Relaxed structures from a DFT study of the reaction BH2* → BH* + H* (decomposition of an adsorbed fragment; the group's H moves to a surface Si atom that is three or more bonds from its site, and its B atom bonds to a surface Si atom that is two bonds from its site) at the two atoms of one dimer (Si-BH2 and Si-H) on otherwise clean Si(001)-2×1, with one Ge atom in the nearest like top site that isn't bonded to the site

They can include metastable forms and reference structures, such as a clean host or a free molecule. Learned potentials proposed many of the starting structures, and made any amorphous part.

A slab (BGeH35Si111), relaxed in r2SCAN+rVV10 with the first 64 atoms held:
148
Lattice="15.3748 0 0 0 15.3748 0 0 0 22.5" pbc="T T F"
H 1.922 0.789 6
H 5.766 0.789 6
H 9.609 0.789 6
H 13.453 0.789 6
H 1.922 3.055 6
H 5.766 3.055 6
H 9.609 3.055 6
H 13.453 3.055 6
H 1.922 4.633 6
H 5.766 4.633 6
H 9.609 4.633 6
H 13.453 4.633 6
H 1.922 6.899 6
H 5.766 6.899 6
H 9.609 6.899 6
H 13.453 6.899 6
H 1.922 8.476 6
H 5.766 8.476 6
H 9.609 8.476 6
H 13.453 8.476 6
H 1.922 10.742 6
H 5.766 10.742 6
H 9.609 10.742 6
H 13.453 10.742 6
H 1.922 12.32 6
H 5.766 12.32 6
H 9.609 12.32 6
H 13.453 12.32 6
H 1.922 14.586 6
H 5.766 14.586 6
H 9.609 14.586 6
H 13.453 14.586 6
Si 1.922 1.922 6.968
Si 5.766 1.922 6.968
Si 9.609 1.922 6.968
Si 13.453 1.922 6.968
Si 1.922 5.766 6.968
Si 5.766 5.766 6.968
Si 9.609 5.766 6.968
Si 13.453 5.766 6.968
Si 1.922 9.609 6.968
Si 5.766 9.609 6.968
Si 9.609 9.609 6.968
Si 13.453 9.609 6.968
Si 1.922 13.453 6.968
Si 5.766 13.453 6.968
Si 9.609 13.453 6.968
Si 13.453 13.453 6.968
Si 0 1.922 8.327
Si 3.844 1.922 8.327
Si 7.687 1.922 8.327
Si 11.531 1.922 8.327
Si 0 5.766 8.327
Si 3.844 5.766 8.327
Si 7.687 5.766 8.327
Si 11.531 5.766 8.327
Si 0 9.609 8.327
Si 3.844 9.609 8.327
Si 7.687 9.609 8.327
Si 11.531 9.609 8.327
Si 0 13.453 8.327
Si 3.844 13.453 8.327
Si 7.687 13.453 8.327
Si 11.531 13.453 8.327
Si 15.312 0.002 9.68
Si 3.911 3.847 9.691
Si 7.67 3.847 9.695
Si 15.348 3.844 9.69
Si 11.567 3.853 9.705
Si 3.85 7.679 9.669
Si 7.64 7.687 9.681
Si 11.564 7.679 9.674
Si 15.321 7.684 9.674
Si 3.891 11.541 9.662
Si 7.67 11.532 9.676
Si 11.596 11.537 9.673
Si 15.362 11.534 9.679
Si 3.871 15.371 9.697
Si 7.634 15.371 9.699
Si 11.529 15.368 9.702
Si 1.892 0.002 10.94
Si 1.949 3.844 10.938
Si 1.894 7.685 10.94
Si 9.606 7.669 10.932
Si 1.952 11.535 10.938
Si 9.642 11.538 10.925
Si 9.611 3.867 10.997
Si 9.57 15.346 11.001
Si 13.425 0.008 11.136
Si 5.727 7.667 11.099
Si 13.444 7.675 11.126
Si 13.486 11.537 11.126
Si 5.769 11.561 11.097
Si 5.802 3.85 11.161
Si 13.467 3.849 11.152
Si 5.752 15.361 11.168
Si 9.719 9.604 12.198
Si 1.916 1.924 12.267
Si 9.6 1.92 12.3
Si 1.917 5.764 12.268
Si 9.601 5.802 12.337
Si 1.944 9.611 12.26
Si 9.554 13.401 12.327
Si 1.918 13.455 12.267
Si 5.708 9.615 12.424
Si 13.51 9.606 12.506
Si 13.464 13.459 12.533
Si 5.764 1.92 12.567
Si 13.442 1.921 12.558
Si 5.762 5.79 12.568
Si 13.439 5.771 12.563
Si 5.778 13.427 12.586
Si 7.796 9.627 13.469
Si 11.492 9.603 13.724
Si 0.101 1.82 13.803
Si 7.787 1.799 13.823
Si 3.73 2.03 13.804
Si 11.42 2.038 13.832
Si 3.73 5.657 13.802
Si 11.409 5.724 13.831
Si 0.102 5.879 13.803
Si 0.133 9.503 13.789
Si 3.759 9.72 13.795
Si 3.732 13.341 13.801
Si 11.433 13.405 13.776
Si 0.105 13.563 13.806
Si 7.758 5.963 13.886
Si 7.785 13.383 13.91
Si 0.984 3.85 14.54
Si 2.864 7.693 14.529
Si 0.999 11.535 14.531
Si 2.849 15.372 14.534
Si 10.506 0.019 14.559
Ge 8.675 3.875 14.666
Si 10.884 7.718 14.973
Si 8.447 11.352 15.036
Si 10.83 11.472 14.976
Si 8.502 7.919 15.056
Si 8.298 15.323 15.226
Si 0.627 0.005 15.26
Si 3.21 3.845 15.265
Si 10.976 3.875 15.277
Si 0.642 7.695 15.258
Si 3.224 11.528 15.261
B 7.614 9.62 15.592
H 6.428 9.605 15.772
H 11.416 7.777 16.366
H 11.395 11.465 16.356

A slab (BGeH35Si111), relaxed in r2SCAN+rVV10 with the first 64 atoms held:
148
Lattice="15.3748 0 0 0 15.3748 0 0 0 22.5" pbc="T T F"
H 1.922 0.789 6
H 5.766 0.789 6
H 9.609 0.789 6
H 13.453 0.789 6
H 1.922 3.055 6
H 5.766 3.055 6
H 9.609 3.055 6
H 13.453 3.055 6
H 1.922 4.633 6
H 5.766 4.633 6
H 9.609 4.633 6
H 13.453 4.633 6
H 1.922 6.899 6
H 5.766 6.899 6
H 9.609 6.899 6
H 13.453 6.899 6
H 1.922 8.476 6
H 5.766 8.476 6
H 9.609 8.476 6
H 13.453 8.476 6
H 1.922 10.742 6
H 5.766 10.742 6
H 9.609 10.742 6
H 13.453 10.742 6
H 1.922 12.32 6
H 5.766 12.32 6
H 9.609 12.32 6
H 13.453 12.32 6
H 1.922 14.586 6
H 5.766 14.586 6
H 9.609 14.586 6
H 13.453 14.586 6
Si 1.922 1.922 6.968
Si 5.766 1.922 6.968
Si 9.609 1.922 6.968
Si 13.453 1.922 6.968
Si 1.922 5.766 6.968
Si 5.766 5.766 6.968
Si 9.609 5.766 6.968
Si 13.453 5.766 6.968
Si 1.922 9.609 6.968
Si 5.766 9.609 6.968
Si 9.609 9.609 6.968
Si 13.453 9.609 6.968
Si 1.922 13.453 6.968
Si 5.766 13.453 6.968
Si 9.609 13.453 6.968
Si 13.453 13.453 6.968
Si 0 1.922 8.327
Si 3.844 1.922 8.327
Si 7.687 1.922 8.327
Si 11.531 1.922 8.327
Si 0 5.766 8.327
Si 3.844 5.766 8.327
Si 7.687 5.766 8.327
Si 11.531 5.766 8.327
Si 0 9.609 8.327
Si 3.844 9.609 8.327
Si 7.687 9.609 8.327
Si 11.531 9.609 8.327
Si 0 13.453 8.327
Si 3.844 13.453 8.327
Si 7.687 13.453 8.327
Si 11.531 13.453 8.327
Si 3.858 0 9.687
Si 15.308 0.002 9.676
Si 3.897 3.843 9.682
Si 7.665 3.845 9.69
Si 15.344 3.843 9.686
Si 11.567 3.85 9.699
Si 3.865 7.689 9.684
Si 7.642 7.689 9.686
Si 11.572 7.677 9.67
Si 15.322 7.688 9.68
Si 3.907 11.531 9.676
Si 7.671 11.53 9.682
Si 11.604 11.539 9.669
Si 15.363 11.53 9.686
Si 7.628 15.373 9.693
Si 11.528 15.37 9.697
Si 1.885 0.002 10.938
Si 1.94 3.843 10.939
Si 1.899 7.69 10.943
Si 9.618 7.667 10.922
Si 1.958 11.531 10.941
Si 9.652 11.542 10.916
Si 9.609 3.863 10.983
Si 9.566 15.351 10.989
Si 13.421 0.009 11.129
Si 5.784 3.837 11.14
Si 13.465 3.847 11.146
Si 5.745 7.694 11.135
Si 13.44 7.682 11.134
Si 5.787 11.532 11.133
Si 13.482 11.529 11.135
Si 5.735 15.373 11.147
Si 9.749 9.604 12.173
Si 1.905 1.923 12.267
Si 9.593 1.922 12.295
Si 1.906 5.765 12.264
Si 9.605 5.794 12.316
Si 1.951 9.611 12.273
Si 9.553 13.41 12.311
Si 1.911 13.455 12.263
Si 5.726 5.768 12.533
Si 5.779 9.614 12.546
Si 13.476 9.605 12.539
Si 13.462 13.462 12.523
Si 5.749 1.92 12.56
Si 13.435 1.921 12.552
Si 13.433 5.768 12.552
Si 5.744 13.446 12.551
Si 7.931 9.625 13.571
Si 0.088 1.812 13.802
Si 7.773 1.793 13.815
Si 3.716 2.033 13.805
Si 11.415 2.043 13.829
Si 3.713 5.658 13.799
Si 11.41 5.708 13.818
Si 0.09 5.876 13.796
Si 7.719 5.901 13.808
Si 0.124 9.501 13.794
Si 11.453 9.606 13.78
Si 3.762 9.724 13.827
Si 3.72 13.353 13.8
Si 7.742 13.442 13.841
Si 11.437 13.423 13.765
Si 0.099 13.563 13.799
Si 2.828 0.004 14.535
Si 10.495 0.027 14.539
Si 0.967 3.845 14.533
Si 2.857 7.696 14.54
Si 0.989 11.534 14.534
Ge 8.671 3.857 14.649
Si 10.846 7.662 14.989
Si 8.381 11.479 15.041
Si 10.784 11.534 14.99
Si 8.444 7.78 15.072
Si 8.283 15.324 15.22
Si 0.605 0 15.267
Si 3.19 3.846 15.262
Si 10.976 3.873 15.284
Si 0.632 7.688 15.255
Si 3.211 11.545 15.269
B 8.137 9.626 15.698
H 9.288 9.609 16.061
H 11.369 7.717 16.386
H 11.336 11.523 16.377
